Relaxed structures: Zn0.9375Mg0.0625S0.125Se0.875/Hg0.0625Zn0.9375Se on GaAs(001)

Each layer is strained to the substrate's lattice, and an alloy is one quasirandom cell.

Bulk Zn0.9375Mg0.0625S0.125Se0.875, strained in its (001) plane (1 Mg, 2 S, 14 Se and 15 Zn atoms), relaxed in r2SCAN+rVV10:
32
Lattice="7.9917 0 0 0 7.9917 0 0 0 11.2059" pbc="T T T"
Zn 0.02 3.918 0.626
Zn 3.92 0.019 0.732
Zn 0.075 0.074 0.68
Zn 3.978 3.977 0.679
Se 6.007 0.055 2.021
Se 6.009 3.936 2.027
S 1.985 0.015 2.077
Se 1.985 3.992 2.086
Zn 1.998 1.939 3.442
Zn 1.984 6.067 3.431
Zn 5.995 1.99 3.485
Mg 5.995 5.996 3.5
Se 0.012 1.99 4.883
Se 3.985 1.99 4.882
Se 0.068 6.003 4.942
Se 3.918 6.002 4.943
Zn 0.015 0.016 6.324
Zn 3.979 0.023 6.333
Zn 0.019 3.98 6.312
Zn 3.973 3.972 6.326
Se 1.989 0.018 7.744
Se 6.001 0.014 7.722
Se 1.988 3.974 7.744
Se 6.002 3.982 7.726
Zn 1.998 5.992 9.115
Zn 6.003 6.003 9.122
Zn 1.934 1.996 9.165
Zn 6.063 1.987 9.172
S 0.017 1.984 10.507
Se 3.983 1.984 10.496
Se 0.013 6.005 10.529
Se 3.99 6.006 10.523

A superlattice of the two layers (2 Hg, 2 Mg, 3 S, 45 Se and 44 Zn atoms), relaxed in r2SCAN:
96
Lattice="7.9917 0 0 0 7.9917 0 0 0 33.9396" pbc="T T T"
Zn 0.082 0.017 0.697
Zn 3.917 0.017 0.722
Zn 0.025 3.979 0.656
Zn 3.976 3.98 0.712
Se 6 0.046 2.018
Se 6.009 3.944 2.045
S 1.995 0.001 2.086
Se 1.987 4.001 2.114
Zn 1.997 1.933 3.443
Zn 5.997 1.985 3.481
Mg 5.984 5.999 3.499
Zn 1.993 6.068 3.455
Se 0.01 1.986 4.876
Se 3.987 1.989 4.879
Se 0.058 6.002 4.933
Se 3.926 6.002 4.955
Zn 0.013 0.014 6.309
Zn 3.981 0.026 6.333
Zn 0.018 3.978 6.298
Zn 3.975 3.969 6.325
Se 1.983 0.02 7.728
Se 6.008 0.016 7.708
Se 1.983 3.974 7.734
Se 6.007 3.981 7.719
Zn 1.928 1.991 9.15
Zn 1.991 5.996 9.097
Zn 6.012 6.009 9.105
Zn 6.07 1.983 9.157
S 0.018 1.981 10.501
Se 3.984 1.97 10.464
Se 0.014 6.011 10.522
Se 3.992 6.022 10.49
Zn 0.022 3.921 11.818
Zn 3.983 3.979 11.817
Zn 3.922 0.02 11.927
Zn 0.075 0.076 11.887
Se 6.003 0.068 13.227
Se 5.987 3.946 13.181
Se 2.016 3.989 13.236
S 1.993 0.015 13.279
Zn 2.027 1.96 14.617
Zn 2.018 6.043 14.598
Zn 5.961 2.025 14.664
Mg 5.972 5.987 14.662
Se 0.012 2.11 15.987
Se 0.072 5.871 16.038
Se 3.98 1.994 16.105
Se 3.923 6.01 16.144
Zn 3.97 0.016 17.548
Zn 3.968 3.991 17.539
Hg 7.99 0.014 17.555
Zn 0.03 3.975 17.557
Se 5.993 3.993 18.944
Se 2.001 3.98 18.999
Se 2.106 0.008 19.104
Se 5.864 0.001 19.075
Zn 5.974 2.028 20.419
Zn 2.013 5.966 20.432
Zn 5.974 5.962 20.415
Zn 2.014 2.021 20.457
Se 7.98 1.998 21.828
Se 3.999 5.98 21.85
Se 7.985 5.99 21.819
Se 4.004 2.007 21.861
Zn 3.997 3.997 23.248
Zn 7.988 3.996 23.24
Zn 7.987 7.987 23.245
Zn 3.999 7.987 23.254
Se 2.007 3.995 24.638
Se 5.982 3.995 24.64
Se 1.997 7.99 24.668
Se 5.993 7.99 24.672
Zn 2.024 2.015 26.065
Zn 5.968 2.014 26.062
Zn 2.024 5.975 26.063
Zn 5.968 5.975 26.061
Se 7.989 2.119 27.412
Se 7.989 5.872 27.407
Se 3.999 1.998 27.519
Se 3.999 5.992 27.513
Zn 4.006 3.998 28.942
Zn 4.004 7.988 28.929
Hg 7.987 7.99 28.944
Zn 7.982 3.998 28.957
Se 2.001 4.005 30.352
Se 5.991 3.999 30.39
Se 2.124 7.983 30.465
Se 5.872 7.988 30.487
Zn 2.023 2.028 31.784
Zn 5.971 2.018 31.836
Zn 2.022 5.964 31.822
Zn 5.973 5.974 31.853
Se 0.027 1.99 33.188
Se 3.97 2.008 33.241
Se 0.017 6.001 33.219
Se 3.982 5.984 33.272
